Relaxed structures from a DFT study of an N dangling bond (backed by three Ga) near the interface of Si3N4 on the polar faces of GaN

They can include metastable forms and reference structures, such as a clean host or a free molecule. Learned potentials proposed many of the starting structures, and made any amorphous part.

A periodic cell (Ga75H20N146Si50, charge -1), relaxed in r2SCAN:
291
Lattice="11.4786 0 0 -0.4415 11.4701 0 -0.2932 -0.2245 23.9293" pbc="T T T"
H 7.228 10.262 0.031
N 10.16 1.23 0.445
N 0.033 6.63 0.548
N 9.182 4.406 0.691
N 1.685 0.433 0.85
N 6.99 1.962 0.809
N 3.839 2.709 0.846
N 0.762 3.565 0.843
N 6.129 4.974 0.77
N 2.165 8.859 0.842
N 10.54 9.637 0.789
N 4.301 11.09 0.789
N 3.056 5.769 0.883
N 8.305 7.356 0.938
N 5.259 8.072 0.926
N 7.415 10.392 1.016
Ga 8.733 2.499 1.253
Ga 10.124 7.842 1.35
Ga 9.22 10.961 1.315
Ga 6.528 0.259 1.445
Ga 0.402 1.677 1.363
Ga 5.692 3.178 1.413
Ga 10.95 4.878 1.422
Ga 4.758 6.338 1.381
Ga 1.794 7.033 1.367
Ga 0.849 10.177 1.388
Ga 3.379 0.889 1.458
Ga 2.591 4.087 1.475
Ga 7.832 5.569 1.461
Ga 6.922 8.585 1.536
Ga 3.969 9.282 1.465
N 0.352 1.741 3.342
N 8.795 2.504 3.275
N 10.965 4.832 3.345
N 10.107 7.845 3.316
N 9.219 10.94 3.3
N 6.532 0.194 3.406
N 3.471 0.95 3.412
N 5.654 3.254 3.377
N 2.565 3.995 3.419
N 7.872 5.546 3.386
N 4.804 6.294 3.41
N 1.69 7.089 3.36
N 3.892 9.377 3.428
N 0.808 10.124 3.367
N 7.017 8.614 3.48
Ga 1.68 0.449 3.985
Ga 10.088 1.234 3.99
Ga 7.009 1.99 3.956
Ga 3.9 2.732 4.029
Ga 0.8 3.508 3.999
Ga 9.206 4.269 3.98
Ga 6.093 5.029 4.019
Ga 3.026 5.805 3.98
Ga -0.051 6.604 4.016
Ga 8.346 7.339 4.012
Ga 5.224 8.081 4.013
Ga 2.125 8.865 4.018
Ga 10.526 9.646 3.972
Ga 7.453 10.417 3.999
Ga 4.339 11.149 4.052
N 7.007 1.986 5.935
N 9.215 4.272 5.938
N 10.525 9.647 5.939
N 1.685 0.457 5.965
N 10.091 1.222 5.96
N 3.9 2.742 5.986
N 0.806 3.508 5.96
N 6.116 5.027 5.971
N 3.014 5.802 5.957
N -0.069 6.581 5.968
N 8.345 7.34 5.964
N 5.223 8.095 5.982
N 2.123 8.874 5.978
N 7.453 10.416 5.964
N 4.341 11.163 6.007
Ga 6.558 0.207 6.595
Ga 3.445 0.964 6.62
Ga 0.378 1.73 6.622
Ga 8.761 2.491 6.583
Ga 5.673 3.242 6.591
Ga 2.575 4.024 6.599
Ga 10.977 4.788 6.59
Ga 7.883 5.552 6.562
Ga 4.782 6.303 6.585
Ga 1.71 7.085 6.592
Ga 10.1 7.877 6.598
Ga 6.997 8.622 6.56
Ga 3.895 9.367 6.598
Ga 0.806 10.15 6.617
Ga 9.212 10.909 6.607
N 8.758 2.497 8.542
N 5.666 3.235 8.549
N 10.991 4.79 8.547
N 7.88 5.564 8.505
N 4.787 6.288 8.544
N 1.715 7.088 8.54
N 6.996 8.626 8.517
N 3.891 9.356 8.549
N 6.547 0.195 8.564
N 3.443 0.967 8.581
N 0.388 1.728 8.601
N 2.575 4.018 8.563
N 10.109 7.905 8.554
N 0.815 10.15 8.596
N 9.214 10.909 8.574
Ga 9.204 4.301 9.128
Ga -0.055 6.601 9.138
Ga 8.332 7.355 9.116
Ga 5.233 8.082 9.132
Ga 10.085 1.227 9.194
Ga 6.992 1.978 9.187
Ga 3.896 2.75 9.215
Ga 0.832 3.514 9.241
Ga 6.126 5.018 9.152
Ga 3.014 5.801 9.194
Ga 2.134 8.86 9.218
Ga 7.442 10.395 9.182
Ga 4.317 11.14 9.17
Ga 1.706 0.443 9.283
Ga 10.545 9.679 9.281
N 8.345 7.377 11.035
N 10.063 1.243 11.138
N 9.198 4.34 11.054
N 6.142 4.986 11.108
N 3.005 5.802 11.145
N -0.06 6.635 11.06
N 5.246 8.047 11.074
N 4.277 11.094 11.112
N 6.993 1.961 11.159
N 3.896 2.757 11.174
N 0.827 3.527 11.243
N 2.145 8.833 11.18
N 7.43 10.393 11.156
N 1.718 0.429 11.271
N 10.555 9.743 11.32
Ga 6.476 0.154 11.712
Ga 8.774 2.564 11.698
Ga 10.96 4.868 11.653
Ga 7.871 5.623 11.714
Ga 4.797 6.252 11.702
Ga 10.091 7.897 11.731
Ga 6.998 8.586 11.7
Ga 3.932 9.282 11.746
Ga 5.668 3.219 11.773
Ga 1.676 7.051 11.815
Ga 3.492 0.964 11.862
Ga 0.35 1.712 11.855
Ga 2.603 4.053 11.923
Ga 9.127 10.999 11.865
Ga 0.929 10.104 12.01
H 3.777 1.121 13.445
H 0.205 1.52 13.393
N 6.103 -0.012 13.545
N 8.947 2.949 13.551
N 10.794 5.199 13.587
N 8.082 5.774 13.633
N 5.012 6.1 13.601
N 9.997 7.818 13.63
N 6.984 8.279 13.592
N 1.402 7.124 13.74
N 4.059 8.678 13.743
N 2.95 4.273 13.799
N 9.026 -0.01 13.934
N 5.578 3.132 13.864
H -0.014 4.534 14.005
N 1.568 9.811 13.961
H 6.55 3.38 14.087
Si 9.151 4.571 14.082
Si 8.401 7.418 14.15
H 4.264 9.615 14.123
Si 5.496 7.607 14.195
Si -0.218 6.835 14.267
Si 4.556 4.646 14.355
H 0.447 2.656 14.453
Si 2.385 8.332 14.483
H 9.325 10.962 14.482
Si 5.592 1.321 14.57
Si 6.959 11.168 14.617
Si 8.835 1.709 14.71
N 0.551 3.396 15.152
N 7.254 1.369 15.273
Si 2.175 3.901 15.268
Si 0.895 10.592 15.255
N 1.52 0.8 15.504
N 9.204 4.324 15.749
N 10.671 10.639 15.68
N 3.367 2.731 15.845
N 4.655 0.45 15.902
N 10.097 1.831 15.907
N 5.695 7.643 15.906
N 8.47 7.855 15.857
N 6.59 10.168 15.926
N -0.387 6.785 16.016
N 4.709 4.826 16.086
Si 10.613 3.455 16.175
N 2.805 8.035 16.17
Si -0.103 0.799 16.284
Si 3.02 1.17 16.28
H 9.044 5.113 16.363
N 1.954 5.25 16.397
Si 7.04 8.583 16.445
Si 9.806 7.58 16.902
Si 4.377 7.92 16.903
N 1.291 10.022 16.896
Si 5.274 10.859 16.922
Si 4.538 3.334 16.98
H 6.425 2.055 17.063
Si 3.448 5.387 17.206
Si 0.502 5.747 17.156
Si -0.362 10.194 17.304
N 4.249 9.57 17.526
N 11.075 4.204 17.614
Si 2.512 9.16 17.607
N 5.696 2.355 17.715
H 6.816 6.042 17.843
N 2.592 1.347 17.926
N 10.305 8.911 17.942
N -0.141 0.313 18.004
N 9.4 6.428 18.091
N 4.066 6.691 18.102
N 6.857 0.116 18.171
N 3.496 3.992 18.195
N 7.09 8.763 18.154
H 2.062 0.601 18.35
N 0.609 6.743 18.588
H 8.731 2.135 18.688
Si 7.93 5.987 18.804
Si 2.677 2.722 18.942
Si 7.375 10.357 18.884
N 9.649 2.201 19.119
Si 10.063 3.881 19.056
Si 5.91 1.271 19.154
N 8.358 4.42 19.339
N 2.108 8.844 19.336
Si 10.368 0.681 19.426
Si 10.571 6.506 19.377
N 8.984 10.669 19.5
Si 6.507 8.123 19.727
Si 10.112 9.291 19.65
Si 4.285 6.274 19.834
N 4.977 -0.069 19.941
Si 1.608 7.262 19.948
N 1.304 3.023 19.968
N 3.825 2.288 20.117
N 10.934 4.97 20.076
N 5.43 4.893 20.161
N 2.569 5.854 20.271
N 7.505 6.859 20.253
N 9.904 7.765 20.318
N 4.898 7.923 20.267
N 6.649 9.75 20.319
N 6.406 2.468 20.367
Si 7.119 4.033 20.447
N 2.144 0.318 20.507
Si 1.129 4.648 20.621
N -0.023 9.886 20.598
Si 1.725 10.061 20.588
Si 3.781 0.727 20.805
Si 4.899 3.361 20.762
Si 4.79 9.738 20.815
N 10.993 0.933 21.138
Si 1.134 1.594 21.061
H -0.383 10.698 21.116
Si 8.701 7.376 21.481
H 0.167 8.227 21.523
N 0.706 7.361 21.562
N 3.146 9.884 21.67
Si 7.264 10.104 21.924
N 8.37 0.297 22.139
N 7.367 4.296 22.178
N 0.776 4.826 22.326
N 8.231 8.766 22.31
N 4.518 3.631 22.416
N 9.551 6.025 22.364
N 5.542 10.189 22.388
H 7.568 0.832 22.494
N 4.076 0.933 22.478
Si 9.806 1.261 22.51
N 1.677 2.298 22.542
N 10.125 3.034 22.523
H 5.495 6.12 22.565
Si -0.159 6.235 22.662
Si 8.969 4.395 22.846
Si 5.782 4.731 22.956
Si 4.061 10.82 22.976
Si 3.433 2.4 23.057
Si 0.384 3.35 23.053
H 10.174 9.394 23.697
H 1.939 8.624 23.75
H 7.936 7.276 23.858

A periodic cell (Ga75H20N146Si50, net moment 1 μB), relaxed in r2SCAN:
291
Lattice="11.4786 0 0 -0.4415 11.4701 0 -0.2932 -0.2245 23.9293" pbc="T T T"
H 7.23 10.303 0.02
N 10.159 1.233 0.442
N 0.033 6.628 0.544
N 9.181 4.405 0.686
N 1.684 0.433 0.84
N 6.992 1.962 0.798
N 3.837 2.713 0.84
N 0.758 3.564 0.836
N 6.131 4.973 0.764
N 2.162 8.856 0.826
N 10.536 9.635 0.78
N 4.3 11.091 0.782
N 3.047 5.766 0.861
N 8.309 7.354 0.921
N 7.418 10.406 1.006
N 5.259 8.064 1.082
Ga 8.736 2.499 1.249
Ga 10.138 7.839 1.345
Ga 9.232 10.975 1.312
Ga 6.527 0.271 1.449
Ga 0.4 1.678 1.358
Ga 5.691 3.167 1.407
Ga 10.948 4.874 1.418
Ga 4.744 6.236 1.401
Ga 1.784 7.029 1.363
Ga 0.837 10.183 1.382
Ga 3.37 0.902 1.454
Ga 2.576 4.078 1.465
Ga 7.843 5.562 1.458
Ga 3.902 9.349 1.493
Ga 7.019 8.62 1.555
N 0.354 1.742 3.336
N 8.795 2.505 3.268
N 10.966 4.833 3.339
N 1.691 7.091 3.349
N 10.106 7.847 3.308
N 9.219 10.94 3.293
N 6.531 0.197 3.402
N 3.471 0.951 3.405
N 5.652 3.26 3.368
N 2.566 4.002 3.408
N 7.874 5.55 3.379
N 4.81 6.311 3.389
N 3.899 9.373 3.422
N 0.811 10.124 3.358
N 7.011 8.617 3.469
Ga 1.679 0.451 3.987
Ga 10.09 1.238 3.99
Ga 7.011 1.997 3.959
Ga 3.899 2.736 4.028
Ga 0.8 3.509 3.998
Ga 9.21 4.268 3.981
Ga 6.103 5.027 4.019
Ga 3.017 5.806 3.983
Ga -0.053 6.602 4.015
Ga 8.355 7.333 4.017
Ga 5.228 8.086 4.046
Ga 2.114 8.863 4.023
Ga 10.527 9.648 3.973
Ga 7.457 10.433 4.008
Ga 4.341 11.164 4.059
N 7.006 1.989 5.93
N 9.213 4.275 5.932
N 3.019 5.806 5.947
N 10.527 9.648 5.934
N 1.685 0.458 5.96
N 10.091 1.224 5.955
N 3.9 2.744 5.978
N 0.807 3.511 5.954
N 6.114 5.033 5.96
N -0.068 6.583 5.961
N 8.343 7.344 5.958
N 5.225 8.097 5.984
N 2.126 8.876 5.971
N 7.453 10.417 5.959
N 4.341 11.162 6.001
Ga 6.559 0.21 6.6
Ga 3.443 0.967 6.622
Ga 0.378 1.732 6.624
Ga 8.762 2.493 6.586
Ga 5.672 3.244 6.592
Ga 2.575 4.024 6.6
Ga 10.978 4.789 6.591
Ga 7.883 5.553 6.564
Ga 4.783 6.302 6.597
Ga 1.71 7.086 6.594
Ga 10.103 7.879 6.601
Ga 7.002 8.626 6.574
Ga 3.893 9.371 6.609
Ga 0.806 10.153 6.621
Ga 9.215 10.912 6.61
N 8.758 2.498 8.538
N 5.666 3.238 8.543
N 10.991 4.791 8.542
N 7.879 5.566 8.5
N 4.787 6.29 8.544
N 1.716 7.089 8.535
N 6.996 8.628 8.518
N 3.891 9.358 8.549
N 6.547 0.196 8.561
N 3.444 0.968 8.577
N 0.388 1.729 8.597
N 2.576 4.02 8.558
N 10.109 7.906 8.55
N 0.816 10.15 8.592
N 9.214 10.91 8.57
Ga 9.204 4.302 9.129
Ga -0.055 6.602 9.139
Ga 8.334 7.356 9.12
Ga 5.233 8.083 9.139
Ga 10.085 1.228 9.196
Ga 6.992 1.98 9.189
Ga 3.896 2.752 9.217
Ga 0.832 3.515 9.242
Ga 6.127 5.019 9.157
Ga 3.013 5.801 9.199
Ga 2.133 8.86 9.222
Ga 7.443 10.398 9.187
Ga 4.317 11.142 9.176
Ga 1.706 0.444 9.285
Ga 10.545 9.681 9.285
N 8.345 7.377 11.035
N 10.063 1.243 11.136
N 9.198 4.341 11.052
N 6.141 4.986 11.107
N 3.005 5.802 11.144
N -0.059 6.635 11.058
N 5.246 8.047 11.075
N 4.277 11.094 11.112
N 6.993 1.961 11.156
N 3.896 2.758 11.172
N 0.828 3.528 11.24
N 2.146 8.833 11.179
N 7.43 10.394 11.155
N 1.718 0.429 11.267
N 10.554 9.743 11.317
Ga 6.476 0.155 11.714
Ga 8.774 2.565 11.698
Ga 10.96 4.868 11.654
Ga 7.871 5.624 11.716
Ga 4.797 6.252 11.705
Ga 10.092 7.898 11.732
Ga 6.998 8.587 11.703
Ga 5.668 3.218 11.776
Ga 1.676 7.051 11.817
Ga 3.932 9.283 11.751
Ga 3.49 0.965 11.864
Ga 0.351 1.712 11.854
Ga 2.604 4.053 11.925
Ga 9.127 11 11.868
Ga 0.929 10.104 12.011
H 3.767 1.119 13.445
H 0.207 1.52 13.391
N 6.103 -0.011 13.546
N 8.947 2.948 13.55
N 10.794 5.198 13.586
N 8.082 5.774 13.632
N 5.013 6.099 13.601
N 9.998 7.818 13.629
N 6.984 8.28 13.592
N 1.403 7.123 13.739
N 4.06 8.678 13.743
N 2.952 4.271 13.799
N 9.027 -0.012 13.932
N 5.58 3.131 13.864
H -0.014 4.534 14.004
N 1.568 9.811 13.959
H 6.552 3.379 14.086
Si 9.15 4.57 14.081
Si 8.402 7.417 14.149
H 4.264 9.615 14.125
Si 5.497 7.607 14.195
Si -0.217 6.834 14.265
Si 4.558 4.645 14.355
H 0.447 2.656 14.451
Si 2.385 8.332 14.482
H 9.325 10.961 14.481
Si 5.597 1.322 14.573
Si 6.961 11.166 14.617
Si 8.835 1.709 14.709
N 0.552 3.395 15.151
N 7.256 1.367 15.276
Si 2.176 3.899 15.267
Si 0.895 10.592 15.252
N 1.521 0.8 15.504
N 9.204 4.323 15.748
N 10.67 10.638 15.678
N 3.368 2.731 15.847
N 4.656 0.45 15.902
N 10.097 1.831 15.908
N 5.695 7.642 15.906
N 8.47 7.854 15.856
N 6.591 10.167 15.927
N -0.386 6.784 16.015
N 4.711 4.824 16.087
Si 10.614 3.454 16.173
N 2.805 8.035 16.17
Si -0.103 0.799 16.281
Si 3.021 1.168 16.279
H 9.044 5.113 16.361
N 1.955 5.248 16.398
Si 7.04 8.581 16.443
Si 9.807 7.579 16.898
Si 4.376 7.92 16.902
N 1.29 10.022 16.895
Si 5.273 10.857 16.919
Si 4.54 3.332 16.98
H 6.425 2.052 17.065
Si 3.45 5.385 17.203
Si 0.503 5.746 17.153
Si -0.363 10.191 17.299
N 4.249 9.57 17.53
N 11.075 4.202 17.613
Si 2.512 9.161 17.603
N 5.697 2.352 17.72
H 6.811 6.039 17.841
N 2.595 1.343 17.928
N 10.304 8.909 17.941
N -0.143 0.31 18.003
N 9.398 6.428 18.088
N 4.066 6.689 18.102
N 6.857 0.112 18.173
N 3.499 3.992 18.198
N 7.089 8.76 18.154
H 2.05 0.601 18.341
N 0.607 6.74 18.589
H 8.742 2.131 18.655
Si 7.928 5.984 18.797
Si 2.674 2.722 18.937
Si 7.374 10.353 18.883
N 9.644 2.198 19.121
Si 10.063 3.879 19.052
Si 5.916 1.266 19.153
N 8.356 4.419 19.337
N 2.109 8.843 19.337
Si 10.364 0.678 19.419
Si 10.569 6.504 19.372
N 8.982 10.664 19.504
Si 10.113 9.289 19.646
Si 6.504 8.118 19.721
Si 4.279 6.271 19.828
Si 1.607 7.261 19.943
N 4.981 -0.073 19.955
N 1.299 3.02 19.964
N 3.814 2.292 20.124
N 10.93 4.969 20.076
N 5.429 4.896 20.172
N 2.567 5.853 20.273
N 7.502 6.855 20.25
N 9.903 7.763 20.318
N 4.896 7.918 20.27
N 6.644 9.746 20.321
N 6.402 2.468 20.37
Si 7.116 4.032 20.439
N 2.144 0.313 20.509
Si 1.127 4.646 20.613
N -0.026 9.883 20.599
Si 1.721 10.058 20.585
Si 3.779 0.731 20.799
Si 4.896 3.361 20.758
Si 4.784 9.725 20.81
N 10.99 0.931 21.136
Si 1.131 1.592 21.055
H -0.386 10.695 21.116
Si 8.698 7.368 21.472
H 0.166 8.227 21.524
N 0.707 7.363 21.564
N 3.14 9.873 21.677
Si 7.265 10.089 21.919
N 8.365 0.282 22.145
N 7.363 4.301 22.176
N 0.775 4.824 22.322
N 8.219 8.747 22.321
N 4.516 3.634 22.416
N 9.549 6.022 22.364
N 5.535 10.148 22.407
H 7.563 0.821 22.495
N 4.079 0.933 22.477
Si 9.803 1.256 22.498
N 1.675 2.295 22.539
N 10.119 3.031 22.52
H 5.488 6.133 22.587
Si -0.161 6.233 22.649
Si 8.968 4.394 22.838
Si 5.784 4.728 22.941
Si 3.429 2.401 23.047
Si 0.38 3.348 23.043
Si 4.053 10.819 22.961
H 1.932 8.629 23.734
H 10.167 9.394 23.688
H 7.958 7.283 23.84

A periodic cell (Ga75H20N146Si50, net moment 1 μB), relaxed in r2SCAN:
291
Lattice="11.4786 0 0 -0.4415 11.4701 0 -0.2932 -0.2245 23.9293" pbc="T T T"
H 7.21 10.284 0.02
N 10.154 1.233 0.441
N 0.027 6.63 0.547
N 9.181 4.403 0.687
N 1.681 0.437 0.839
N 6.984 1.965 0.799
N 3.834 2.711 0.836
N 0.755 3.564 0.838
N 6.125 4.976 0.764
N 2.162 8.866 0.827
N 10.534 9.637 0.779
N 4.298 11.089 0.782
N 8.293 7.355 0.925
N 5.253 8.082 0.899
N 3.044 5.772 1.044
N 7.407 10.399 1.005
Ga 8.728 2.494 1.25
Ga 10.103 7.85 1.345
Ga 9.212 10.963 1.308
Ga 6.523 0.264 1.444
Ga 0.385 1.665 1.36
Ga 5.692 3.174 1.412
Ga 10.937 4.873 1.423
Ga 4.846 6.355 1.399
Ga 1.712 7.098 1.402
Ga 0.835 10.188 1.381
Ga 3.377 0.876 1.452
Ga 2.551 3.987 1.5
Ga 7.842 5.566 1.458
Ga 6.922 8.598 1.52
Ga 3.965 9.291 1.46
N 0.347 1.74 3.336
N 8.79 2.503 3.269
N 10.959 4.83 3.341
N 10.101 7.844 3.308
N 9.213 10.938 3.291
N 6.525 0.194 3.4
N 3.464 0.95 3.403
N 5.646 3.253 3.37
N 2.558 4.002 3.415
N 7.864 5.546 3.379
N 4.783 6.287 3.389
N 1.688 7.082 3.355
N 3.887 9.376 3.417
N 0.803 10.121 3.357
N 7.006 8.612 3.463
Ga 1.675 0.447 3.987
Ga 10.08 1.231 3.99
Ga 7.007 1.987 3.959
Ga 3.902 2.723 4.036
Ga 0.781 3.503 4.008
Ga 9.196 4.265 3.983
Ga 6.092 5.02 4.02
Ga 3.017 5.801 4.015
Ga -0.07 6.599 4.021
Ga 8.337 7.34 4.011
Ga 5.219 8.089 4.015
Ga 2.122 8.877 4.023
Ga 10.519 9.647 3.972
Ga 7.447 10.417 3.997
Ga 4.336 11.151 4.052
N 7.001 1.986 5.931
N 9.209 4.272 5.933
N 10.521 9.646 5.933
N 1.681 0.455 5.96
N 10.087 1.221 5.955
N 3.894 2.742 5.981
N 0.803 3.508 5.957
N 6.108 5.03 5.961
N 3.01 5.801 5.962
N -0.072 6.58 5.962
N 8.339 7.34 5.956
N 5.218 8.09 5.971
N 2.119 8.871 5.971
N 7.447 10.414 5.956
N 4.336 11.16 6
Ga 6.554 0.206 6.597
Ga 3.44 0.96 6.624
Ga 0.372 1.726 6.626
Ga 8.757 2.49 6.586
Ga 5.669 3.242 6.595
Ga 2.569 4.018 6.611
Ga 10.972 4.787 6.594
Ga 7.878 5.552 6.563
Ga 4.781 6.303 6.597
Ga 1.702 7.087 6.602
Ga 10.094 7.878 6.601
Ga 6.994 8.621 6.563
Ga 3.892 9.366 6.602
Ga 0.8 10.149 6.621
Ga 9.207 10.908 6.608
N 8.755 2.495 8.539
N 5.662 3.235 8.545
N 10.989 4.789 8.544
N 7.876 5.563 8.5
N 4.784 6.287 8.545
N 1.712 7.087 8.54
N 6.992 8.625 8.513
N 3.888 9.354 8.545
N 6.544 0.194 8.56
N 3.441 0.966 8.578
N 0.385 1.727 8.598
N 2.573 4.016 8.564
N 10.106 7.903 8.55
N 0.813 10.148 8.592
N 9.211 10.907 8.57
Ga 9.2 4.299 9.13
Ga -0.059 6.6 9.142
Ga 8.329 7.354 9.118
Ga 5.231 8.082 9.138
Ga 10.082 1.225 9.197
Ga 6.99 1.977 9.189
Ga 3.894 2.748 9.221
Ga 0.828 3.512 9.246
Ga 6.125 5.016 9.158
Ga 3.011 5.8 9.201
Ga 2.132 8.859 9.223
Ga 7.439 10.394 9.184
Ga 4.315 11.138 9.174
Ga 1.703 0.441 9.286
Ga 10.542 9.678 9.284
N 8.344 7.375 11.034
N 10.062 1.242 11.137
N 9.197 4.339 11.054
N 6.141 4.984 11.109
N 3.005 5.8 11.146
N -0.06 6.633 11.061
N 5.245 8.046 11.075
N 4.276 11.092 11.111
N 6.992 1.96 11.157
N 3.895 2.755 11.174
N 0.826 3.526 11.243
N 2.145 8.832 11.18
N 7.429 10.392 11.154
N 1.716 0.427 11.268
N 10.553 9.741 11.318
Ga 6.475 0.153 11.714
Ga 8.773 2.563 11.7
Ga 10.959 4.867 11.657
Ga 7.871 5.622 11.717
Ga 4.797 6.251 11.706
Ga 10.091 7.896 11.733
Ga 6.998 8.585 11.703
Ga 5.667 3.216 11.776
Ga 1.675 7.05 11.818
Ga 3.932 9.281 11.751
Ga 3.489 0.962 11.866
Ga 0.349 1.71 11.857
Ga 2.603 4.051 11.927
Ga 9.126 10.998 11.868
Ga 0.928 10.102 12.011
H 3.762 1.115 13.445
H 0.206 1.521 13.394
N 6.106 -0.009 13.547
N 8.949 2.948 13.553
N 10.797 5.197 13.589
N 8.085 5.773 13.634
N 5.015 6.099 13.602
N 10.001 7.817 13.631
N 6.988 8.279 13.593
N 1.406 7.123 13.741
N 4.063 8.677 13.743
N 2.954 4.271 13.801
N 9.03 -0.011 13.933
N 5.582 3.13 13.865
H -0.011 4.533 14.007
N 1.57 9.811 13.96
H 6.554 3.379 14.085
Si 9.153 4.57 14.085
H 4.267 9.615 14.125
Si 8.405 7.416 14.151
Si 5.5 7.606 14.196
Si -0.214 6.834 14.267
Si 4.56 4.645 14.357
H 0.449 2.657 14.458
Si 2.388 8.332 14.483
H 9.328 10.96 14.481
Si 5.602 1.323 14.576
Si 6.964 11.167 14.617
Si 8.84 1.709 14.712
N 0.555 3.396 15.159
N 7.26 1.367 15.278
Si 2.179 3.9 15.27
Si 0.9 10.594 15.253
N 1.526 0.802 15.505
N 10.675 10.64 15.68
N 3.373 2.733 15.85
N 9.208 4.325 15.753
N 4.661 0.452 15.905
N 10.1 1.832 15.912
N 5.7 7.642 15.907
N 8.475 7.852 15.859
N 6.595 10.166 15.926
N -0.38 6.785 16.018
N 4.716 4.827 16.088
Si 10.616 3.456 16.181
N 2.81 8.036 16.171
Si -0.098 0.801 16.282
Si 3.025 1.171 16.281
H 9.046 5.115 16.364
N 1.96 5.249 16.4
Si 7.045 8.581 16.443
Si 9.812 7.58 16.902
Si 4.382 7.921 16.902
N 1.296 10.025 16.896
Si 5.279 10.858 16.92
Si 4.545 3.335 16.982
H 6.431 2.055 17.062
Si 3.455 5.387 17.205
Si 0.509 5.748 17.156
Si -0.356 10.194 17.301
N 4.255 9.571 17.529
N 11.079 4.206 17.621
Si 2.518 9.163 17.602
N 5.705 2.356 17.719
H 6.822 6.038 17.847
N 2.599 1.347 17.929
N 10.314 8.91 17.944
N -0.136 0.313 18.005
N 9.408 6.429 18.095
N 4.07 6.692 18.104
N 6.867 0.115 18.171
N 3.505 3.995 18.201
N 7.098 8.761 18.154
H 2.059 0.604 18.346
N 0.617 6.739 18.594
H 8.754 2.137 18.655
Si 7.938 5.987 18.805
Si 2.679 2.725 18.939
Si 7.384 10.355 18.88
N 9.653 2.201 19.126
Si 10.074 3.881 19.063
Si 5.925 1.268 19.15
N 8.368 4.422 19.348
N 2.114 8.846 19.337
Si 10.372 0.679 19.421
Si 10.578 6.507 19.378
N 8.991 10.666 19.503
Si 10.121 9.291 19.649
Si 6.513 8.123 19.723
Si 4.292 6.279 19.83
N 4.984 -0.065 19.941
Si 1.617 7.266 19.944
N 1.305 3.027 19.969
N 3.813 2.298 20.131
N 10.945 4.973 20.091
N 5.437 4.899 20.171
N 2.578 5.859 20.282
N 7.51 6.861 20.255
N 9.915 7.765 20.323
N 4.905 7.924 20.268
N 6.654 9.751 20.317
N 6.403 2.471 20.371
Si 7.122 4.032 20.441
N 2.149 0.318 20.508
Si 1.146 4.654 20.618
N -0.016 9.884 20.603
Si 1.73 10.062 20.585
Si 3.786 0.732 20.798
Si 4.898 3.367 20.758
Si 4.798 9.739 20.809
N 10.997 0.935 21.138
Si 1.138 1.594 21.054
H -0.377 10.694 21.123
Si 8.704 7.381 21.476
H 0.179 8.235 21.529
N 0.716 7.367 21.572
N 3.151 9.883 21.67
Si 7.27 10.104 21.919
N 8.373 0.299 22.134
N 7.371 4.293 22.178
N 0.806 4.837 22.345
N 8.236 8.767 22.315
N 4.509 3.644 22.419
N 9.555 6.025 22.367
N 5.549 10.189 22.388
H 7.569 0.836 22.48
N 4.084 0.934 22.475
Si 9.81 1.26 22.497
N 1.678 2.299 22.54
N 10.134 3.04 22.522
H 5.501 6.125 22.57
Si -0.161 6.24 22.648
Si 8.973 4.397 22.84
Si 5.793 4.731 22.94
Si 3.433 2.395 23.04
Si 0.383 3.348 23.042
Si 4.066 10.818 22.965
H 1.928 8.629 23.735
H 10.159 9.394 23.687
H 7.929 7.278 23.844
